Relaxed structures: P63/mmc AuSn(10-11) on Im-3m W(100)

1 cell of AuSn(10-11) on 3 of W(100), with [1-210] along [01-1]; the film is strained by +3.1% and −0.4% in the plane and −1.6% along its normal. The learned potential PET-MAD placed the film on the substrate, for up to three pairs of terminations. DFT then relaxed up to 6 Å on each side of the interface, with the rest of the substrate held and the rest of the film rigid, and the same atoms of each slab alone.

The interface (8 Au, 8 Sn and 24 W atoms), relaxed in r2SCAN+rVV10:
40
Lattice="3.1589 3.1589 0 -6.3177 3.1589 0 0 0 36" pbc="T T F"
W -1.573 1.579 6.569
W -4.732 4.738 6.569
W -1.573 4.738 6.569
W -6.315 3.159 7.964
W -3.156 3.159 7.964
W 0.002 3.159 7.964
W -1.579 1.579 9.615
W 1.58 1.579 9.615
W -1.579 4.738 9.615
W 0 0 11.159
W -3.159 3.159 11.159
W 0 3.159 11.159
W -1.579 1.579 12.763
W 1.578 1.581 12.764
W -1.58 4.74 12.762
W -6.317 3.158 14.304
W -3.159 3.16 14.311
W -0.001 3.159 14.308
W -1.582 1.582 15.919
W -4.735 4.736 15.919
W -1.582 4.741 15.919
W -0.001 0.004 17.369
W -3.146 3.149 17.433
W -0.002 3.162 17.42
Sn -1.66 4.821 19.181
Sn -1.459 1.454 19.331
Au 1.467 1.69 19.291
Au -3.258 3.263 20.921
Sn 1.294 1.877 22.139
Au -1.513 1.535 22.193
Sn -1.199 4.37 22.588
Au -3.073 6.236 23.826
Sn -1.703 1.706 25.161
Au -1.415 4.577 25.37
Sn -4.255 4.26 25.512
Au 0.283 2.879 26.834
Sn -1.59 4.741 28.16
Au -4.407 4.404 28.42
Sn -0.828 0.828 28.655
Au -2.594 2.585 29.468

The strained slab of P63/mmc AuSn(10-11) alone (8 Au and 8 Sn atoms), relaxed in r2SCAN+rVV10:
16
Lattice="3.1589 3.1589 0 -6.3177 3.1589 0 0 0 24" pbc="T T F"
Sn -2.318 5.381 6.805
Sn -1.626 1.432 7.134
Au 1.051 1.918 7.133
Au -3.327 3.262 8.377
Sn 1.281 1.854 9.886
Au -1.637 1.561 10.001
Sn -1.353 4.44 10.112
Au -3.095 6.259 11.552
Sn -1.724 1.729 12.886
Au -1.437 4.601 13.095
Sn -4.276 4.284 13.237
Au 0.262 2.902 14.559
Sn -1.611 4.765 15.885
Au -4.429 4.427 16.145
Sn -0.849 0.852 16.38
Au -2.616 2.609 17.194

The interface (8 Au, 8 Sn and 24 W atoms), relaxed in r2SCAN+rVV10:
40
Lattice="3.1589 3.1589 0 -6.3177 3.1589 0 0 0 38.4" pbc="T T F"
W -1.573 1.579 7.692
W -4.732 4.738 7.692
W -1.573 4.738 7.692
W -6.315 3.159 9.087
W -3.156 3.159 9.087
W 0.002 3.159 9.087
W -1.579 1.579 10.737
W 1.58 1.579 10.737
W -1.579 4.738 10.737
W 0 0 12.281
W -3.159 3.159 12.281
W 0 3.159 12.281
W -1.582 1.577 13.884
W 1.581 1.582 13.875
W -1.581 4.737 13.877
W -3.166 3.15 15.436
W -0.011 3.155 15.421
W 0.005 0.012 15.451
W 1.594 1.613 17.001
W -1.586 4.716 17.02
W -1.597 1.567 17.062
W -0.062 3.084 18.506
W -3.328 3.188 18.546
W -6.079 3.238 18.622
Au 1.763 1.865 20.321
Sn -1.836 1.573 20.421
Au -1.574 4.431 20.443
Sn -5.848 3.284 21.893
Au -1.355 2.824 22.842
Sn -3.075 4.468 24.214
Au 0.377 1.167 24.449
Sn 0.659 3.97 24.562
Au -4.357 2.539 25.91
Sn 0.198 1.148 27.309
Au 0.484 4.015 27.449
Sn -2.379 3.721 27.601
Au 2.179 2.328 29.034
Sn 0.397 4.108 30.341
Au -2.286 3.634 30.39
Sn -5.176 3.368 30.661

The strained slab of P63/mmc AuSn(10-11) alone (8 Au and 8 Sn atoms), relaxed in r2SCAN+rVV10:
16
Lattice="3.1589 3.1589 0 -6.3177 3.1589 0 0 0 24" pbc="T T F"
Au 1.419 3.039 6.963
Sn -0.4 4.793 7.546
Au -3.077 4.34 7.902
Sn 0.485 0.805 8.142
Au -1.439 2.665 9.38
Sn -3.248 4.417 10.784
Au 0.212 0.984 10.933
Sn 0.506 3.871 11.022
Au -4.441 2.462 12.437
Sn 0.113 1.071 13.835
Au 0.399 3.938 13.975
Sn -2.463 3.644 14.127
Au 2.094 2.251 15.56
Au -2.371 3.557 16.916
Sn 0.313 4.031 16.867
Sn -5.261 3.291 17.187
